Relaxed surfaces of Sc19In10Rb4 (P-3m1)

Miller indices refer to the conventional cell with roughly a = 5.0 Å, c = 46.2 Å. A slab's termination, or an adsorbate's site, needn't be the most stable one. Unless it was free, the lattice is the bulk crystal's, which may come from another functional.

A (0001) slab (10 In, 4 Rb and 19 Sc atoms, net moment 8.5 μB), relaxed in r2SCAN+rVV10 with the first 28 atoms held:
33
Lattice="5.0212 0 0 -2.5106 4.3485 0 0 0 57.9365" pbc="T T F"
Rb 0 0 16.399
In 2.511 1.449 19.097
Sc 0 2.899 19.287
Sc 0 0 20.599
Sc 2.511 1.449 22.164
In 0 2.899 22.294
Sc 0 0 23.778
In 2.511 1.449 25.345
Sc 0 2.899 25.388
Sc 0 0 26.933
Sc 2.511 1.449 28.488
In 0 2.899 28.502
Sc 0 0 30.058
In 2.511 1.449 31.624
Sc 0 2.899 31.63
Sc 0 0 33.193
Sc 2.511 1.449 34.756
In 0 2.899 34.761
Sc 0 0 36.327
In 2.511 1.449 37.883
Sc 0 2.899 37.897
Sc 0 0 39.453
Sc 2.511 1.449 40.997
In 0 2.899 41.04
Sc 0 0 42.607
In 2.511 1.449 44.092
Sc 0 2.899 44.221
Sc 0 0 45.786
Rb 0 2.899 8.006
Rb 2.511 1.449 12.11
Sc 2.511 1.449 47.098
In 0 2.899 47.303
Rb 0 0 49.929

A (0001) slab (10 In, 4 Rb and 19 Sc atoms, net moment 8.2 μB), relaxed in r2SCAN+rVV10:
33
Lattice="5.0212 0 0 -2.5106 4.3485 0 0 0 58.0431" pbc="T T F"
Rb 2.511 1.449 8.016
Rb 0 0 12.239
In 2.511 1.449 14.918
Sc 0 2.899 15.113
Sc 0 0 16.429
Sc 2.511 1.449 17.988
In 0 2.899 18.119
Sc 0 0 19.607
In 2.511 1.449 21.17
Sc 0 2.899 21.216
Sc 0 0 22.76
Sc 2.511 1.449 24.315
In 0 2.899 24.33
Sc 0 0 25.887
In 2.511 1.449 27.452
Sc 0 2.899 27.459
Sc 0 0 29.022
Sc 2.511 1.449 30.584
In 0 2.899 30.591
Sc 0 0 32.156
In 2.511 1.449 33.713
Sc 0 2.899 33.728
Sc 0 0 35.283
Sc 2.511 1.449 36.827
In 0 2.899 36.873
Sc 0 0 38.436
In 2.511 1.449 39.924
Sc 0 2.899 40.055
Sc 0 0 41.614
Sc 2.511 1.449 42.93
In 0 2.899 43.125
Rb 0 0 45.804
Rb 0 2.899 50.027

A (11-20) slab (50 In, 20 Rb and 95 Sc atoms, net moment 43.5 μB), relaxed in r2SCAN+rVV10:
165
Lattice="8.697 0 0 0 46.3142 0 0 0 25.9424" pbc="T T F"
Rb 0.048 16.367 7.427
Rb 8.649 29.947 7.427
Sc 5.579 13.45 7.734
Sc 3.118 32.864 7.734
Sc 5.656 1.535 7.772
Sc 3.038 4.645 7.784
Sc 5.653 7.644 7.777
Sc 3.062 10.841 7.808
Sc 5.635 35.473 7.808
Sc 3.044 38.67 7.777
Sc 5.659 41.669 7.784
Sc 3.041 44.779 7.772
In 5.985 4.612 7.945
In 6.005 10.629 7.899
Rb 2.828 21.106 7.936
Rb 5.869 25.208 7.936
In 2.692 35.685 7.899
In 2.712 41.703 7.945
In 2.708 1.552 7.962
In 2.709 7.737 7.996
Sc 8.69 12.467 8.038
In 2.709 13.816 8.025
In 5.988 32.498 8.025
Sc 0.007 33.848 8.038
In 5.988 38.577 7.996
In 5.989 44.762 7.962
Sc 0 0 8.105
Sc 8.696 3.098 8.109
Sc 0.014 6.2 8.113
Sc 0.023 9.302 8.116
Sc 8.674 37.012 8.116
Sc 8.683 40.115 8.113
Sc 0.001 43.216 8.109
Rb 4.284 16.643 10.24
Rb 4.413 29.671 10.24
In 7.045 14.023 10.298
In 1.652 32.291 10.298
Sc 4.348 0 10.377
In 7.165 1.557 10.397
Sc 4.34 3.094 10.373
In 1.511 4.653 10.408
Sc 4.31 6.216 10.392
In 7.146 7.789 10.395
Sc 4.311 9.301 10.402
In 1.473 10.873 10.412
Sc 4.215 12.576 10.44
Rb 7.192 20.989 10.368
Rb 1.505 25.326 10.368
Sc 4.482 33.738 10.44
In 7.224 35.441 10.412
Sc 4.386 37.013 10.402
In 1.551 38.525 10.395
Sc 4.387 40.098 10.392
In 7.186 41.662 10.408
Sc 4.357 43.22 10.373
In 1.532 44.757 10.397
Sc 7.292 4.675 10.535
Sc 7.252 10.983 10.5
Sc 1.246 13.921 10.542
Sc 7.451 32.393 10.542
Sc 1.445 35.332 10.5
Sc 1.405 41.639 10.535
Sc 1.378 1.547 10.551
Sc 1.35 7.77 10.577
Sc 7.347 38.544 10.577
Sc 7.319 44.767 10.551
Sc 0 0 12.971
In 2.946 1.548 12.971
Sc 5.817 1.555 12.971
Sc 8.688 3.13 12.971
Sc 2.885 4.65 12.971
In 5.751 4.654 12.971
Sc 0.004 6.166 12.971
Sc 5.823 7.742 12.971
In 2.945 7.783 12.971
Sc 8.644 9.408 12.971
In 5.735 10.829 12.971
Sc 2.854 10.938 12.971
Sc 8.667 12.454 12.971
Sc 5.786 13.822 12.971
In 2.871 14.054 12.971
Rb 8.565 16.782 12.971
Rb 2.878 21.063 12.971
Rb 5.819 25.252 12.971
Rb 0.132 29.533 12.971
In 5.826 32.26 12.971
Sc 2.911 32.492 12.971
Sc 0.03 33.86 12.971
Sc 5.843 35.376 12.971
In 2.962 35.485 12.971
Sc 0.053 36.907 12.971
In 5.752 38.531 12.971
Sc 2.874 38.572 12.971
Sc 8.693 40.148 12.971
In 2.946 41.66 12.971
Sc 5.812 41.664 12.971
Sc 0.009 43.184 12.971
Sc 2.88 44.759 12.971
In 5.751 44.767 12.971
Sc 1.378 1.547 15.391
Sc 7.292 4.675 15.408
Sc 1.35 7.77 15.366
Sc 7.252 10.983 15.443
Sc 1.246 13.921 15.401
Sc 7.451 32.393 15.401
Sc 1.445 35.332 15.443
Sc 7.347 38.544 15.366
Sc 1.405 41.639 15.408
Sc 7.319 44.767 15.391
In 7.165 1.557 15.545
In 1.511 4.653 15.535
In 7.146 7.789 15.548
Sc 4.311 9.301 15.54
In 1.473 10.873 15.531
Sc 4.215 12.576 15.503
Sc 4.482 33.738 15.503
In 7.224 35.441 15.531
Sc 4.386 37.013 15.54
In 1.551 38.525 15.548
In 7.186 41.662 15.535
In 1.532 44.757 15.545
Sc 4.348 0 15.565
Sc 4.34 3.094 15.569
Sc 4.31 6.216 15.551
In 7.045 14.023 15.645
Rb 7.192 20.989 15.574
Rb 1.505 25.326 15.574
In 1.652 32.291 15.645
Sc 4.387 40.098 15.551
Sc 4.357 43.22 15.569
Rb 4.284 16.643 15.703
Rb 4.413 29.671 15.703
Sc 0 0 17.837
Sc 8.696 3.098 17.833
Sc 0.014 6.2 17.83
Sc 0.023 9.302 17.827
Sc 8.674 37.012 17.827
Sc 8.683 40.115 17.83
Sc 0.001 43.216 17.833
In 2.709 7.737 17.947
Sc 8.69 12.467 17.904
In 2.709 13.816 17.917
In 5.988 32.498 17.917
Sc 0.007 33.848 17.904
In 5.988 38.577 17.947
In 2.708 1.552 17.981
In 5.985 4.612 17.997
In 6.005 10.629 18.044
Rb 2.828 21.106 18.007
Rb 5.869 25.208 18.007
In 2.692 35.685 18.044
In 2.712 41.703 17.997
In 5.989 44.762 17.981
Sc 3.062 10.841 18.134
Sc 5.635 35.473 18.134
Sc 5.656 1.535 18.17
Sc 3.038 4.645 18.159
Sc 5.653 7.644 18.166
Sc 5.579 13.45 18.208
Sc 3.118 32.864 18.208
Sc 3.044 38.67 18.166
Sc 5.659 41.669 18.159
Sc 3.041 44.779 18.17
Rb 0.048 16.367 18.515
Rb 8.649 29.947 18.515

A (01-11) slab (30 In, 12 Rb and 57 Sc atoms, net moment 17.6 μB), relaxed in r2SCAN+rVV10 with the first 35 atoms held:
99
Lattice="5.0212 0 0 -2.5106 46.5179 0 0 0 28.9026" pbc="T T F"
In 2.511 11.529 12.279
In 2.511 42.39 12.294
Sc 2.511 8.448 12.569
Sc 2.511 39.289 12.585
In 2.511 5.348 12.86
In 2.511 36.209 12.874
Sc 2.511 2.234 13.152
Rb 0 17.533 13.172
Sc 2.511 33.215 13.155
In 0 45.634 13.445
Sc 0 13.351 13.564
Sc 0 42.511 13.738
Sc 0 10.186 13.861
In 0 39.382 14.032
Sc 0 7.046 14.156
Rb 2.511 21.928 14.215
Sc 0 36.215 14.329
Sc 0 3.934 14.448
In 0 33.161 14.616
Sc 0 0.813 14.741
In 2.511 14.983 14.867
Sc 2.511 44.21 15.034
Sc 2.511 11.929 15.154
Rb 0 26.216 15.268
Sc 2.511 41.098 15.327
In 2.511 8.762 15.451
Sc 2.511 37.957 15.622
Sc 2.511 5.632 15.745
Sc 2.511 34.793 15.919
In 2.511 2.51 16.038
Sc 0 14.929 16.328
Rb 2.511 30.611 16.311
Sc 0 45.91 16.331
In 0 11.935 16.609
In 0 42.796 16.623
In 0.002 10.899 8.132
Sc -0.011 7.839 8.18
Sc -0.001 39.516 8.361
In 0 36.579 8.497
In -0.014 4.837 8.595
Rb 2.512 16.897 8.688
Sc 0 33.706 8.673
Sc -0.01 1.756 8.816
In 2.502 45.176 9.169
Sc 2.508 12.775 9.285
Sc 2.508 42.01 9.381
Sc 2.511 9.679 9.452
In 2.51 39.021 9.702
Sc 2.506 6.57 9.803
Rb 0.001 21.442 9.882
Sc 2.511 35.861 9.873
Sc 2.505 3.477 10.055
In 2.511 32.954 10.191
In 0.001 14.468 10.344
Sc 2.509 0.367 10.377
Sc -0.002 43.806 10.6
Sc -0.001 11.46 10.89
Rb 2.511 25.745 10.934
In 0.001 8.323 11.088
Sc -0.003 40.761 11.145
Sc 0 37.681 11.296
Sc -0.002 5.183 11.42
Rb 0 30.365 11.45
Sc 0 34.424 11.596
In 0 2.079 11.72
Sc 2.509 14.503 11.902
Sc 2.509 45.487 11.999
Sc 0.002 8.866 16.901
Sc 0.001 39.721 16.994
In 0 5.762 17.174
In 0 36.6 17.16
Sc 0.002 2.661 17.476
Sc 0 33.593 17.513
In 2.51 46.051 17.798
Sc 2.513 13.702 17.871
Sc 2.511 42.943 18.016
Rb 2.51 17.693 18.19
Sc 2.512 10.517 18.289
Sc 2.513 7.446 18.54
Rb 0 22.339 18.519
Sc 2.511 36.657 18.656
In 2.511 39.819 18.658
Sc 2.516 4.348 18.829
Sc 2.514 1.268 19.087
In 2.511 33.644 19.111
In 0 15.025 19.334
Sc 0.002 44.688 19.434
Sc 0.003 12.127 19.468
Rb 2.51 26.613 19.596
Sc 0.003 41.627 19.588
In 0.014 9.067 19.737
Sc 0 38.278 19.726
Sc 0 35.194 20.016
Sc 0.01 6.021 20.086
In 0.015 2.973 20.304
Sc 2.51 14.073 20.668
Rb 0 31.133 20.687
Sc -2.496 46.5 20.71
In 2.509 43.458 20.768

A (01-11) slab (50 In, 20 Rb and 95 Sc atoms, net moment 33.3 μB), relaxed in r2SCAN+rVV10 with the first 35 atoms held:
165
Lattice="5.0212 0 0 -2.5106 46.5179 0 0 0 37.5615" pbc="T T F"
In 0 11.935 16.609
In 0 42.796 16.623
Sc 0 8.854 16.898
Sc 0 39.696 16.914
In 0 5.754 17.189
In 0 36.615 17.203
Sc 0 2.64 17.482
Rb 2.511 17.94 17.501
Sc 0 33.621 17.485
In 2.511 46.04 17.774
Sc 2.511 13.758 17.894
Sc 2.511 42.918 18.068
Sc 2.511 10.593 18.191
In 2.511 39.789 18.361
Sc 2.511 7.452 18.486
Rb 0 22.334 18.544
Sc 2.511 36.621 18.659
Sc 2.511 4.34 18.778
In 2.511 33.568 18.945
Sc 2.511 1.219 19.071
In 0 15.389 19.196
Sc 0 44.617 19.364
Sc 0 12.335 19.483
Rb 2.511 26.623 19.598
Sc 0 41.505 19.656
In 0 9.168 19.78
Sc 0 38.364 19.951
Sc 0 6.039 20.074
Sc 0 35.199 20.248
In 0 2.917 20.367
Rb 0 31.017 20.641
Sc 2.511 15.335 20.657
Sc 2.511 46.317 20.66
In 2.511 12.342 20.938
In 2.511 43.203 20.953
In -0.001 10.87 8.133
Sc -0.01 7.816 8.184
Sc -0.002 39.567 8.39
In 0.001 36.635 8.474
In -0.013 4.821 8.605
Rb 2.511 16.817 8.603
Sc 0.001 33.759 8.617
Sc -0.01 1.754 8.817
In 2.503 45.192 9.177
Sc 2.507 12.706 9.258
Sc 2.507 42.056 9.39
Sc 2.509 9.635 9.45
Sc 2.504 6.54 9.795
Rb 0.002 21.387 9.814
Sc 2.512 35.913 9.802
In 2.509 39.09 9.758
Sc 2.504 3.466 10.058
In 2.511 33.008 10.139
In 0 14.399 10.296
Sc 2.507 0.372 10.377
Sc -0.004 43.826 10.597
Sc -0.003 11.405 10.9
Rb 2.512 25.714 10.873
In 0.001 8.285 11.093
Sc -0.003 40.802 11.179
Sc -0.001 37.742 11.269
Sc -0.005 5.168 11.435
Rb 0 30.42 11.41
Sc 0.001 34.489 11.54
In -0.002 2.078 11.723
Sc 2.508 14.431 11.844
Sc 2.506 45.504 12.013
In 2.508 11.462 12.3
In 2.509 42.428 12.3
Sc 2.51 8.393 12.56
Sc 2.51 39.34 12.666
In 2.511 36.28 12.789
In 2.507 5.319 12.871
Rb -0.001 17.46 13.02
Sc 2.508 2.225 13.148
Sc 2.511 33.285 13.104
In -0.003 45.662 13.45
Sc -0.003 13.349 13.541
Sc -0.001 42.596 13.753
Sc -0.001 10.127 13.894
In 0 39.431 14.067
Sc -0.002 7.035 14.173
Rb 2.512 21.936 14.158
Sc 0 36.268 14.285
Sc -0.002 3.905 14.47
In 0 33.204 14.573
Sc -0.002 0.827 14.761
In 2.511 14.953 14.774
Sc 2.51 44.222 15.068
Sc 2.51 11.916 15.153
Rb 0.001 26.26 15.153
Sc 2.509 41.14 15.335
In 2.511 8.743 15.447
Sc 2.51 37.962 15.64
Sc 2.51 5.62 15.753
Sc 2.511 34.82 15.892
In 2.511 2.504 16.038
Rb 2.511 30.637 16.184
Sc 0 14.921 16.307
Sc 0 45.909 16.335
Sc 2.511 9.254 21.218
Sc 2.51 40.107 21.252
In 2.51 6.156 21.516
In 2.51 37.03 21.531
Sc 2.511 3.045 21.798
Sc 2.511 34.039 21.827
Rb -0.001 18.328 21.97
In 0 46.448 22.104
Sc 0.001 14.153 22.255
Sc 0 43.314 22.392
Sc 0.001 10.98 22.479
In 0 40.2 22.738
Sc 0.002 7.839 22.801
Rb 2.51 22.659 22.997
Sc 0 37.022 22.958
Sc 0.002 4.75 23.084
In 0 33.979 23.304
Sc 0.001 1.619 23.378
In 2.51 15.766 23.565
Sc 2.511 45.047 23.67
Sc 2.512 12.685 23.82
Rb 0 26.981 23.974
Sc 2.511 41.898 24
In 2.513 9.54 24.1
Sc 2.511 38.803 24.306
Sc 2.513 6.431 24.402
Sc 2.511 35.632 24.599
In 2.513 3.322 24.679
Sc 2.51 0.229 24.991
Sc 0 15.711 25.064
Rb 2.511 31.452 25.052
In 0.001 12.685 25.197
In 0.001 43.641 25.259
Sc 0.004 9.65 25.544
Sc 0.001 40.564 25.674
In 0.002 6.557 25.825
In 0 37.437 25.81
Sc 0.004 3.463 26.117
Sc 0 34.434 26.199
In -0.001 0.351 26.447
Sc 2.512 14.466 26.543
Sc 2.512 43.771 26.663
Sc 2.513 11.289 26.948
Rb 2.51 18.451 26.984
Sc 2.514 8.229 27.19
Rb -0.001 23.173 27.261
Sc 2.511 37.495 27.319
In 2.511 40.656 27.325
Sc 2.517 5.147 27.477
Sc 2.516 2.082 27.745
In 2.511 34.488 27.793
Sc 0.003 12.883 28.058
In 0 15.769 28.057
Sc 0.003 45.508 28.088
Sc 0.003 42.46 28.249
Rb 2.51 27.475 28.303
In 0.012 9.843 28.383
Sc 0 39.114 28.391
Sc 0.009 6.812 28.739
Sc 0.001 36.042 28.69
In 0.013 3.775 28.948
Sc 2.511 14.728 29.349
Sc 0.012 0.789 29.36
Rb 0 31.993 29.403
In 2.511 44.269 29.42

A (11-24) slab (50 In, 20 Rb and 95 Sc atoms, net moment 45.1 μB), relaxed in r2SCAN+rVV10 with the first 111 atoms held:
165
Lattice="8.697 0 0 0 47.3905 0 0 0 32.8319" pbc="T T F"
Sc 0 0.935 12.173
In 1.449 37.061 12.299
Sc 7.247 37.103 12.308
Sc 2.899 2.47 12.506
In 5.798 2.456 12.503
Sc 4.348 38.613 12.636
Sc 0 3.99 12.835
Rb 0 27.786 12.857
Sc 1.449 40.133 12.965
In 7.247 40.146 12.968
In 2.899 5.541 13.172
Sc 5.798 5.499 13.163
Sc 4.348 41.667 13.298
In 5.798 30.423 13.429
Sc 0 7.073 13.504
Rb 7.247 18.997 13.52
Sc 2.899 30.608 13.469
In 1.449 43.197 13.63
Sc 7.247 43.203 13.631
Sc 0 31.891 13.747
In 5.798 8.523 13.818
Sc 2.899 8.65 13.846
Sc 4.348 44.73 13.962
Sc 5.798 33.42 14.079
In 2.899 33.547 14.106
Sc 0 10.179 14.177
Sc 1.449 46.258 14.294
In 7.247 46.263 14.295
Rb 1.449 23.073 14.404
Sc 0 34.998 14.421
Sc 5.798 11.462 14.456
In 2.899 11.648 14.496
Sc 4.348 0.403 14.627
In 5.798 36.529 14.753
Sc 2.899 36.571 14.762
In 1.449 1.924 14.956
Sc 7.247 1.938 14.959
Rb 0 14.284 15.068
Sc 0 38.081 15.089
Sc 4.348 3.458 15.289
Rb 4.348 27.254 15.311
In 2.899 39.614 15.422
Sc 5.798 39.601 15.419
Sc 1.449 4.967 15.616
In 7.247 5.009 15.625
Sc 0 41.135 15.752
In 1.449 29.891 15.882
Sc 7.247 30.076 15.923
Sc 4.348 6.541 15.957
Rb 2.899 18.465 15.974
Sc 2.899 42.671 16.085
In 5.798 42.665 16.084
Sc 4.348 31.359 16.201
In 1.449 7.991 16.272
Sc 7.247 8.118 16.299
Sc 0 44.198 16.416
Sc 1.449 32.888 16.532
Sc 4.348 9.647 16.631
In 7.247 33.015 16.56
In 2.899 45.731 16.748
Sc 5.798 45.726 16.747
Sc 1.449 10.93 16.909
In 7.247 11.116 16.949
Rb 5.798 22.541 16.858
Sc 4.348 34.465 16.874
Sc 0 47.261 17.08
In 1.449 35.997 17.207
Sc 7.247 36.039 17.216
Sc 2.899 1.406 17.413
In 5.798 1.392 17.41
Rb 4.348 13.752 17.521
Sc 4.348 37.549 17.543
Sc 0 2.926 17.742
Rb 0 26.722 17.764
Sc 1.449 39.069 17.873
In 7.247 39.082 17.876
Sc 5.798 4.435 18.07
In 2.899 4.477 18.079
Sc 4.348 40.603 18.205
In 5.798 29.359 18.336
Sc 0 6.009 18.411
Rb 7.247 17.933 18.428
Sc 2.899 29.544 18.376
In 1.449 42.133 18.537
Sc 7.247 42.139 18.538
In 5.798 7.459 18.726
Sc 0 30.827 18.654
Sc 2.899 7.586 18.753
Sc 4.348 43.666 18.87
Sc 5.798 32.356 18.986
In 2.899 32.483 19.014
Sc 0 9.115 19.085
Sc 1.449 45.194 19.201
In 7.247 45.199 19.202
Rb 1.449 22.009 19.311
Sc 0 33.933 19.328
Sc 5.798 10.398 19.363
In 2.899 10.584 19.403
Sc 4.348 46.729 19.534
Sc 2.899 35.507 19.669
In 5.798 35.465 19.66
In 1.449 0.86 19.864
Sc 7.247 0.874 19.866
Rb 0 13.22 19.975
Sc 0 37.016 19.997
Sc 4.348 2.394 20.196
Sc 5.798 38.537 20.326
In 2.899 38.55 20.329
Sc 1.449 3.903 20.523
In 7.247 3.945 20.532
Sc 0 40.071 20.659
Rb 8.547 29.503 7.372
Sc 3.051 32.127 8.434
In 5.916 31.725 8.61
Sc 8.652 33.032 8.94
Sc 5.594 34.676 9.067
In 2.652 34.849 9.224
Sc 8.643 36.104 9.672
In 5.943 37.693 9.815
Sc 2.997 37.798 9.775
Rb 4.34 28.51 10.202
Sc 8.663 39.15 10.325
Sc 5.656 40.73 10.433
In 2.705 40.763 10.466
In 1.577 31.011 10.825
Sc 7.359 31.089 11.043
Sc 8.685 42.193 10.987
Sc 3.009 43.79 11.095
In 5.957 43.761 11.13
Sc 4.4 32.434 11.263
In 7.165 34.083 11.6
Sc 8.675 45.241 11.647
Sc 1.375 33.944 11.669
In 2.703 46.822 11.772
Sc 5.658 46.81 11.759
Rb 5.76 23.603 11.931
Sc 4.323 35.594 11.932
Sc 4.373 5.41 20.899
Rb 2.997 17.464 20.969
Sc 3.039 41.587 21.072
In 5.995 41.575 21.06
In 1.531 6.921 21.232
Sc 7.322 7.057 21.163
Sc 0.022 43.156 21.185
Sc 4.296 8.581 21.572
In 2.74 44.636 21.702
Sc 5.688 44.607 21.737
Sc 1.335 9.912 21.786
Rb 5.94 21.471 21.764
Sc 0.012 46.203 21.845
In 7.117 9.986 22.002
In 5.992 0.242 22.366
Sc 3.041 0.276 22.399
Sc 0.034 1.856 22.507
Rb 4.361 12.519 22.648
In 2.755 3.314 23.016
Sc 5.702 3.208 23.057
Sc 0.056 4.902 23.163
Rb 7.438 16.855 23.319
In 6.045 6.156 23.61
Sc 3.103 6.333 23.765
Sc 0.044 7.978 23.896
In 2.779 9.284 24.221
Sc 5.646 8.877 24.397
Rb 0.132 11.603 25.364

A (11-24) slab (50 In, 20 Rb and 95 Sc atoms, net moment 44.4 μB), relaxed in r2SCAN+rVV10 with the first 111 atoms held:
165
Lattice="8.697 0 0 0 47.3905 0 0 0 32.8319" pbc="T T F"
Sc 0 0.935 12.173
In 1.449 37.061 12.299
Sc 7.247 37.103 12.308
Sc 2.899 2.47 12.506
In 5.798 2.456 12.503
Sc 4.348 38.613 12.636
Sc 0 3.99 12.835
Rb 0 27.786 12.857
Sc 1.449 40.133 12.965
In 7.247 40.146 12.968
In 2.899 5.541 13.172
Sc 5.798 5.499 13.163
Sc 4.348 41.667 13.298
In 5.798 30.423 13.429
Sc 0 7.073 13.504
Rb 7.247 18.997 13.52
Sc 2.899 30.608 13.469
In 1.449 43.197 13.63
Sc 7.247 43.203 13.631
Sc 0 31.891 13.747
In 5.798 8.523 13.818
Sc 2.899 8.65 13.846
Sc 4.348 44.73 13.962
Sc 5.798 33.42 14.079
In 2.899 33.547 14.106
Sc 0 10.179 14.177
Sc 1.449 46.258 14.294
In 7.247 46.263 14.295
Rb 1.449 23.073 14.404
Sc 0 34.998 14.421
Sc 5.798 11.462 14.456
In 2.899 11.648 14.496
Sc 4.348 0.403 14.627
In 5.798 36.529 14.753
Sc 2.899 36.571 14.762
In 1.449 1.924 14.956
Sc 7.247 1.938 14.959
Rb 0 14.284 15.068
Sc 0 38.081 15.089
Sc 4.348 3.458 15.289
Rb 4.348 27.254 15.311
In 2.899 39.614 15.422
Sc 5.798 39.601 15.419
Sc 1.449 4.967 15.616
In 7.247 5.009 15.625
Sc 0 41.135 15.752
In 1.449 29.891 15.882
Sc 7.247 30.076 15.923
Sc 4.348 6.541 15.957
Rb 2.899 18.465 15.974
Sc 2.899 42.671 16.085
In 5.798 42.665 16.084
Sc 4.348 31.359 16.201
In 1.449 7.991 16.272
Sc 7.247 8.118 16.299
Sc 0 44.198 16.416
Sc 1.449 32.888 16.532
Sc 4.348 9.647 16.631
In 7.247 33.015 16.56
In 2.899 45.731 16.748
Sc 5.798 45.726 16.747
Sc 1.449 10.93 16.909
In 7.247 11.116 16.949
Rb 5.798 22.541 16.858
Sc 4.348 34.465 16.874
Sc 0 47.261 17.08
In 1.449 35.997 17.207
Sc 7.247 36.039 17.216
Sc 2.899 1.406 17.413
In 5.798 1.392 17.41
Rb 4.348 13.752 17.521
Sc 4.348 37.549 17.543
Sc 0 2.926 17.742
Rb 0 26.722 17.764
Sc 1.449 39.069 17.873
In 7.247 39.082 17.876
Sc 5.798 4.435 18.07
In 2.899 4.477 18.079
Sc 4.348 40.603 18.205
In 5.798 29.359 18.336
Sc 0 6.009 18.411
Rb 7.247 17.933 18.428
Sc 2.899 29.544 18.376
In 1.449 42.133 18.537
Sc 7.247 42.139 18.538
In 5.798 7.459 18.726
Sc 0 30.827 18.654
Sc 2.899 7.586 18.753
Sc 4.348 43.666 18.87
Sc 5.798 32.356 18.986
In 2.899 32.483 19.014
Sc 0 9.115 19.085
Sc 1.449 45.194 19.201
In 7.247 45.199 19.202
Rb 1.449 22.009 19.311
Sc 0 33.933 19.328
Sc 5.798 10.398 19.363
In 2.899 10.584 19.403
Sc 4.348 46.729 19.534
Sc 2.899 35.507 19.669
In 5.798 35.465 19.66
In 1.449 0.86 19.864
Sc 7.247 0.874 19.866
Rb 0 13.22 19.975
Sc 0 37.016 19.997
Sc 4.348 2.394 20.196
Sc 5.798 38.537 20.326
In 2.899 38.55 20.329
Sc 1.449 3.903 20.523
In 7.247 3.945 20.532
Sc 0 40.071 20.659
Rb 8.547 29.481 7.401
Sc 3.05 32.128 8.433
In 5.915 31.725 8.61
Sc 8.651 33.031 8.94
Sc 5.593 34.676 9.066
In 2.651 34.849 9.225
Sc 8.641 36.103 9.671
In 5.943 37.692 9.816
Sc 2.996 37.798 9.773
Rb 4.332 28.511 10.196
Sc 8.663 39.15 10.325
Sc 5.656 40.73 10.432
In 2.705 40.763 10.467
In 1.577 31.013 10.826
Sc 7.358 31.084 11.042
Sc 8.685 42.193 10.987
Rb 2.796 19.743 11.106
Sc 3.009 43.79 11.094
In 5.957 43.76 11.13
Sc 4.399 32.434 11.262
In 7.165 34.082 11.599
Sc 8.675 45.241 11.647
Sc 1.375 33.945 11.67
Rb 5.946 23.604 11.778
In 2.703 46.822 11.772
Sc 5.658 46.81 11.759
Sc 4.323 35.595 11.932
Sc 4.374 5.412 20.9
Rb 2.751 17.402 21.054
Sc 3.039 41.587 21.073
In 5.994 41.575 21.059
In 1.532 6.924 21.233
Sc 7.322 7.061 21.162
Sc 0.022 43.156 21.185
Sc 4.298 8.573 21.57
Rb 5.901 21.263 21.725
In 2.74 44.636 21.702
Sc 5.688 44.607 21.738
Sc 1.339 9.922 21.79
Sc 0.012 46.203 21.845
In 7.12 9.993 22.006
In 5.992 0.243 22.365
Sc 3.041 0.276 22.4
Sc 0.034 1.856 22.507
Rb 4.365 12.495 22.636
In 2.754 3.314 23.016
Sc 5.701 3.208 23.059
Sc 0.056 4.903 23.161
In 6.046 6.157 23.607
Sc 3.104 6.33 23.766
Sc 0.046 7.976 23.892
In 2.782 9.282 24.222
Sc 5.647 8.878 24.399
Rb 0.15 11.525 25.431
